Relaxed point defects in La3Al5O12 (Ia-3d)

Each is one defect in a periodic cell, named by the atoms that it adds and removes. Nearby atoms may have rearranged, and its site needn't be the most stable one. Unless it was free, the lattice is the bulk crystal's, which may come from another functional.

One interstitial Si atom (Al20La12O48Si, charge +2), loosely relaxed in r2SCAN:
81
Lattice="6.2002 6.2002 -6.2002 6.2002 6.2002 6.2002 6.2002 -6.2002 -6.2002" pbc="T T T"
O 11.926 0.611 -10.51
Al 9.336 -2.941 -9.3
Al 10.804 0.051 -9.263
O 13.645 2.581 -8.905
O 9.7 1.347 -8.715
Al 12.377 3.183 -7.801
O 8.694 3.966 -7.654
O 8.015 -0.365 -6.767
O 11.79 1.912 -6.713
O 6.649 -4.415 -6.566
O 12.96 4.39 -6.632
Al 12.32 0.193 -6.404
Al 9.282 -1.499 -6.212
Al 6.219 0.037 -6.183
La 9.256 1.594 -6.238
La 15.416 4.676 -6.212
Al 9.457 4.698 -6.147
Al 18.268 6.26 -6.032
O 8.049 5.764 -5.888
O 6.765 1.867 -5.755
O 10.578 -0.356 -5.725
O 14.127 6.657 -5.604
O 9.866 3.491 -4.962
O 8.715 -2.609 -4.934
O 14.979 2.642 -4.854
La 6.205 -3.029 -4.671
O 12.891 0.558 -4.677
La 12.44 3.1 -4.66
Al 6.147 3.086 -4.582
O 6.607 -0.52 -4.391
O 11.975 5.624 -4.366
O 8.887 1.279 -3.696
O 9.682 7.464 -3.663
O 15.885 4.999 -3.625
O 7.457 3.652 -3.515
O 4.882 2.54 -3.413
O 13.67 8.716 -3.439
La 7.737 6.203 -3.156
Al 9.234 -3.064 -3.099
Al 7.735 0.03 -3.116
La 10.871 0.005 -3.099
La 4.577 0.062 -3.115
Al 9.272 3.059 -3.148
Al 10.835 6.202 -3.139
La 13.901 6.224 -3.089
O 4.879 -2.496 -2.715
O 11.135 2.532 -2.692
O 13.725 3.575 -2.665
O 9.716 4.896 -2.672
O 8.874 -1.239 -2.556
O 2.566 0.853 -2.18
O 6.617 0.595 -1.84
O 5.763 5.649 -1.837
O 11.917 6.76 -1.83
Al 12.435 3.034 -1.559
La 6.218 3.116 -1.501
La 12.185 9.252 -1.47
O 8.686 2.686 -1.319
O 3.648 3.56 -1.276
O 9.768 8.888 -1.271
O 8.039 6.586 -0.664
O 4.471 -0.387 -0.503
O 10.391 0.465 -0.482
O 11.925 4.394 -0.495
La 9.557 4.645 -0.261
Al 6.207 0.012 -0.01
Al 9.158 1.586 0.011
Al 9.267 7.74 0.009
La 3.141 1.611 0.053
O 5.637 1.853 0.437
O 10.61 6.684 0.523
O 11.673 10.557 0.626
O 6.868 4.383 0.704
O 9.841 2.668 1.222
Al 6.149 2.991 1.665
O 9.021 4.909 2.082
Si 7.407 5.342 2.064
O 4.838 3.591 2.684
Al 9.333 3.077 2.971
Al 7.822 5.632 4.467
O 6.137 5.51 4.782

One interstitial Si atom (Al20La12O48Si, charge +4), loosely relaxed in r2SCAN:
81
Lattice="6.2002 6.2002 -6.2002 6.2002 6.2002 6.2002 6.2002 -6.2002 -6.2002" pbc="T T T"
O 11.952 0.57 -10.597
Al 10.845 0.104 -9.314
O 13.688 2.539 -8.918
O 9.708 1.351 -8.74
Al 12.431 3.106 -7.804
O 8.665 3.857 -7.567
O 8.033 -0.428 -6.859
O 6.697 -4.476 -6.671
O 12.973 4.401 -6.668
O 11.811 1.885 -6.648
Al 12.352 0.048 -6.303
La 9.223 1.567 -6.252
La 15.437 4.663 -6.266
Al 9.301 -1.501 -6.203
Al 18.521 6.151 -6.167
Al 9.273 4.74 -6.135
O 6.768 1.798 -5.765
O 10.563 -0.34 -5.662
O 7.987 5.831 -5.658
O 14.189 6.635 -5.676
O 8.747 -2.645 -4.957
O 9.717 3.535 -4.949
La 12.005 3.365 -4.78
La 6.234 -3.121 -4.708
Al 6.241 3.086 -4.637
O 6.663 -0.585 -4.423
O 11.942 5.699 -4.387
O 12.864 0.874 -4.336
O 8.879 1.269 -3.696
O 15.866 5.059 -3.702
O 9.705 7.489 -3.66
O 4.946 2.577 -3.472
O 7.473 3.65 -3.501
O 13.656 8.81 -3.487
La 4.74 -0.047 -3.186
La 13.897 6.412 -3.197
Al 9.256 -3.08 -3.132
Al 7.777 -0.005 -3.134
La 10.87 -0.02 -3.144
Al 9.23 3.059 -3.083
La 7.724 6.192 -3.119
Al 10.804 6.208 -3.089
Al 3.459 3.456 -3.046
O 13.719 3.067 -2.82
O 4.954 -2.555 -2.729
O 11.05 2.539 -2.721
O 9.707 4.91 -2.573
O 8.88 -1.279 -2.543
O 6.622 0.565 -1.872
O 5.72 5.669 -1.852
O 11.959 6.739 -1.843
Al 12.297 2.961 -1.559
La 6.281 3.105 -1.502
La 12.182 9.182 -1.494
O 8.72 2.653 -1.29
O 3.646 3.558 -1.291
O 9.772 8.854 -1.233
O 10.524 0.348 -0.595
O 4.389 -0.416 -0.529
O 11.908 4.333 -0.524
O 7.986 6.608 -0.548
Al 6.206 0.062 -0.065
Al 9.295 1.508 -0.058
Al 9.331 7.632 -0.06
La 9.31 4.614 -0.03
Al 12.433 6.134 -0.05
La 3.143 1.572 0.081
O 5.657 1.859 0.431
O 6.696 4.47 0.475
O 10.618 6.565 0.511
O 11.775 10.53 0.49
O 9.894 2.591 1.201
O 8.832 8.544 1.489
Al 6.167 3.158 1.572
O 8.989 4.764 2.426
Si 7.855 7.811 2.607
O 4.863 3.647 2.677
Al 9.422 3.028 2.938
O 8.66 6.967 3.732
Al 8.048 5.231 3.816
O 6.46 5.425 4.435

One interstitial Si atom (Al20La12O48Si), loosely relaxed in r2SCAN:
81
Lattice="6.2002 6.2002 -6.2002 6.2002 6.2002 6.2002 6.2002 -6.2002 -6.2002" pbc="T T T"
Al 12.301 -0.018 -12.284
O 11.941 0.596 -10.568
Al 10.797 0.036 -9.361
Al 9.414 2.98 -9.409
O 13.684 2.616 -8.928
O 9.703 1.295 -8.737
Al 12.422 3.207 -7.823
O 8.649 3.874 -7.484
O 7.966 -0.383 -6.794
O 11.625 2.009 -6.826
O 6.707 -4.411 -6.615
O 12.993 4.408 -6.642
O 10.659 5.777 -6.619
Al 12.138 0.297 -6.545
Al 9.23 -1.522 -6.262
Al 6.193 -0.014 -6.19
La 9.193 1.612 -6.181
La 15.462 4.632 -6.219
Al 9.342 4.734 -6.068
O 10.497 -0.372 -5.846
O 6.748 1.824 -5.703
O 14.186 6.635 -5.633
O 8.025 5.81 -5.547
O 8.743 -2.621 -4.949
O 9.824 3.521 -4.888
O 12.468 0.812 -4.828
O 14.911 2.678 -4.825
La 6.226 -3.071 -4.688
La 12.33 3.187 -4.678
Al 6.155 3.07 -4.556
O 6.652 -0.544 -4.387
O 11.972 5.677 -4.343
O 8.922 1.265 -3.668
O 15.862 4.989 -3.68
O 9.721 7.496 -3.628
O 7.453 3.609 -3.467
O 4.861 2.552 -3.423
O 13.664 8.731 -3.397
Al 9.263 -3.074 -3.098
La 4.611 0.038 -3.138
Al 7.773 0.016 -3.102
La 10.982 -0.018 -3.068
Al 9.286 3.061 -3.071
Al 15.503 3.266 -3.118
La 7.744 6.197 -3.116
Al 10.824 6.211 -3.085
La 13.897 6.243 -3.091
O 4.96 -2.536 -2.744
O 11.12 2.537 -2.668
O 13.683 3.606 -2.677
O 9.722 4.913 -2.563
O 8.91 -1.25 -2.546
O 2.661 0.754 -2.112
O 5.688 5.627 -1.912
O 6.625 0.589 -1.833
O 11.942 6.75 -1.81
Al 12.409 3.055 -1.557
La 6.203 3.151 -1.481
La 12.167 9.191 -1.419
O 8.7 2.663 -1.284
O 3.594 3.533 -1.317
O 9.75 8.832 -1.202
O 7.826 6.761 -0.804
O 10.519 0.397 -0.541
O 11.872 4.374 -0.458
Al 6.22 0.04 -0.001
Al 9.26 1.525 -0.036
La 3.115 1.565 0.034
La 9.399 4.652 -0.049
Al 9.135 7.652 0.118
O 5.7 1.915 0.469
O 10.61 6.657 0.499
O 11.727 10.529 0.606
O 6.865 4.509 0.66
O 9.877 2.587 1.22
Al 6.223 3.126 1.675
Si 7.529 5.909 1.714
O 9.101 4.665 2.523
O 4.881 3.642 2.717
Al 7.978 5.395 3.905
O 6.413 5.413 4.714

One interstitial Si atom (Al20La12O48Si, charge +1, atomic moments summing to 0.6 μB), loosely relaxed in r2SCAN:
81
Lattice="6.2002 6.2002 -6.2002 6.2002 6.2002 6.2002 6.2002 -6.2002 -6.2002" pbc="T T T"
Al 12.277 0 -12.26
O 11.937 0.606 -10.549
Al 10.795 0.038 -9.339
O 13.675 2.61 -8.906
O 9.699 1.312 -8.736
Al 12.401 3.226 -7.821
O 8.651 3.924 -7.52
O 7.973 -0.382 -6.786
O 11.666 2.002 -6.806
O 6.704 -4.4 -6.594
O 12.979 4.415 -6.634
Al 12.156 0.301 -6.531
Al 9.243 -1.519 -6.253
Al 6.196 0.003 -6.188
La 9.202 1.611 -6.195
La 15.45 4.663 -6.198
Al 9.352 4.74 -6.066
O 10.511 -0.361 -5.836
O 6.739 1.832 -5.716
O 8.028 5.811 -5.551
O 14.173 6.648 -5.621
O 8.738 -2.617 -4.943
O 9.833 3.512 -4.906
O 12.55 0.721 -4.814
O 14.936 2.636 -4.844
La 6.223 -3.061 -4.678
La 12.359 3.153 -4.674
Al 6.153 3.076 -4.561
O 6.637 -0.537 -4.388
O 11.971 5.659 -4.344
O 8.915 1.27 -3.68
O 15.87 4.978 -3.664
O 9.715 7.497 -3.631
O 7.451 3.619 -3.474
O 4.871 2.542 -3.421
O 13.668 8.719 -3.399
Al 9.262 -3.061 -3.102
La 4.625 0.041 -3.116
Al 7.768 0.022 -3.109
Al 9.28 3.061 -3.098
Al 15.509 3.237 -3.112
La 7.746 6.21 -3.125
Al 10.827 6.212 -3.097
La 13.898 6.221 -3.082
La 10.943 0 -3.044
O 4.923 -2.512 -2.739
O 11.126 2.537 -2.675
O 13.695 3.59 -2.68
O 9.719 4.911 -2.585
O 8.903 -1.242 -2.544
O 2.636 0.81 -2.173
O 5.717 5.643 -1.896
O 6.629 0.593 -1.834
O 11.926 6.759 -1.804
Al 12.419 3.049 -1.558
La 6.202 3.131 -1.492
La 12.194 9.227 -1.429
O 8.707 2.668 -1.297
O 3.61 3.533 -1.306
O 9.773 8.873 -1.239
O 7.922 6.679 -0.702
O 10.502 0.412 -0.524
O 11.875 4.381 -0.469
O 4.446 -0.409 -0.443
La 9.452 4.643 -0.13
Al 6.21 0.031 0.005
Al 9.241 1.537 -0.028
La 3.106 1.574 0.036
Al 9.212 7.721 0.034
O 5.672 1.881 0.459
O 10.575 6.656 0.525
O 11.72 10.54 0.607
O 6.883 4.417 0.671
O 9.869 2.618 1.209
Al 6.195 3.049 1.681
Si 7.422 5.665 1.776
O 9.055 4.729 2.428
O 4.879 3.636 2.71
Al 9.385 3.006 2.967
Al 7.963 5.45 3.977
O 6.389 5.462 4.739

One interstitial Si atom (Al20La12O48Si, charge +3, atomic moments summing to 0.6 μB), loosely relaxed in r2SCAN:
81
Lattice="6.2002 6.2002 -6.2002 6.2002 6.2002 6.2002 6.2002 -6.2002 -6.2002" pbc="T T T"
O 11.931 0.593 -10.548
Al 9.334 -2.947 -9.296
Al 10.803 0.051 -9.295
O 13.639 2.575 -8.897
O 9.699 1.343 -8.726
Al 12.368 3.199 -7.804
O 8.727 3.966 -7.612
O 8.008 -0.363 -6.766
O 11.776 1.939 -6.701
O 6.668 -4.433 -6.578
O 12.963 4.397 -6.63
Al 12.27 0.227 -6.432
Al 9.28 -1.489 -6.216
Al 6.215 0.028 -6.181
La 9.226 1.602 -6.235
La 15.408 4.667 -6.202
Al 9.518 4.684 -6.093
Al 18.297 6.254 -6.093
O 8.098 5.766 -5.877
O 6.747 1.865 -5.756
O 10.573 -0.339 -5.732
O 14.147 6.657 -5.608
O 8.715 -2.598 -4.93
O 9.889 3.472 -4.925
O 14.962 2.632 -4.844
La 6.213 -3.052 -4.673
O 12.836 0.519 -4.623
Al 6.154 3.115 -4.606
La 12.431 3.113 -4.642
O 6.596 -0.529 -4.395
O 11.972 5.626 -4.36
O 8.859 1.283 -3.697
O 9.69 7.471 -3.652
O 15.886 4.991 -3.647
O 7.461 3.674 -3.532
O 4.888 2.562 -3.443
O 13.657 8.744 -3.421
Al 9.225 -3.061 -3.092
Al 7.719 0.023 -3.121
La 10.812 0.031 -3.094
La 4.585 0.078 -3.124
Al 9.27 3.062 -3.138
La 7.733 6.215 -3.145
Al 10.833 6.201 -3.124
La 13.9 6.212 -3.076
O 4.871 -2.484 -2.731
O 11.132 2.526 -2.682
O 13.727 3.585 -2.659
O 9.709 4.902 -2.649
O 8.857 -1.242 -2.548
O 2.595 0.88 -2.169
O 5.753 5.666 -1.853
O 6.606 0.599 -1.849
O 11.914 6.757 -1.816
Al 1.776 -0.53 -1.574
Al 12.441 3.023 -1.558
La 6.228 3.114 -1.529
La 12.172 9.24 -1.479
O 8.694 2.68 -1.323
O 3.66 3.568 -1.275
O 9.756 8.877 -1.261
O 8.002 6.573 -0.604
O 4.483 -0.392 -0.506
O 10.419 0.448 -0.529
O 11.92 4.379 -0.49
La 9.561 4.634 -0.265
Al 6.22 0.01 -0.017
Al 9.182 1.578 0.001
Al 9.251 7.733 0.024
La 3.185 1.636 0.084
O 5.646 1.831 0.423
O 10.587 6.658 0.537
O 11.721 10.587 0.548
O 6.849 4.326 0.665
O 9.822 2.695 1.222
Al 6.132 2.944 1.664
Si 7.332 5.294 1.933
O 8.878 4.928 2.218
O 4.839 3.596 2.671
Al 9.332 3.062 2.993
O 6.275 5.53 4.629
